Relaxed structures from a DFT study of a free-standing 0.81 nm diameter [110] nanowire of ZrN (Fm-3m); 14 atoms per repeat

They can include metastable forms, forms that only their symmetry keeps from distorting, and reference structures, such as a clean host or a free molecule. Many lattices were held, and may come from another functional.

A wire (7 N and 7 Zr atoms), relaxed in PBEsol:
14
Lattice="3.2402 0 0 0 19.1 0 0 -9.55 16.5411" pbc="T F F"
N 0 4.528 4.772
Zr 1.62 3.754 5.742
Zr 0 6.445 5.689
N 0 2.545 7.065
N 1.62 5.45 7.056
N 0 7.901 7.139
Zr 1.62 1.896 8.312
Zr 1.62 7.227 8.254
Zr 0 4.466 8.404
N 1.62 3.574 9.73
N 0 6.413 9.691
Zr 1.62 5.363 10.939
Zr 0 2.789 10.992
N 0 4.498 12.002

A wire (7 N and 7 Zr atoms), relaxed in r2SCAN:
14
Lattice="3.2402 0 0 0 19.1 0 0 -9.55 16.5411" pbc="T F F"
N 0 4.539 4.756
Zr 0 6.49 5.617
Zr 1.62 3.755 5.726
N 0 2.545 7.051
N 1.62 5.448 7.062
N 0 7.908 7.122
Zr 1.62 7.242 8.238
Zr 1.62 1.864 8.328
Zr 0 4.447 8.413
N 0 6.403 9.689
N 1.62 3.592 9.758
Zr 0 2.757 11.013
Zr 1.62 5.366 10.985
N 0 4.492 12.028

A wire (7 N and 7 Zr atoms, net moment 2.7 μB), relaxed in r2SCAN:
14
Lattice="3.2402 0 0 0 19.1 0 0 -9.55 16.5411" pbc="T F F"
N 0 4.527 4.755
Zr 1.62 3.733 5.715
Zr 0 6.461 5.656
N 0 2.569 7.035
N 1.62 5.474 7.024
N 0 7.909 7.14
Zr 1.62 1.835 8.301
Zr 1.62 7.254 8.255
Zr 0 4.444 8.406
N 0 6.414 9.688
N 1.62 3.592 9.772
Zr 0 2.76 11.043
Zr 1.62 5.371 10.976
N 0 4.508 12.021
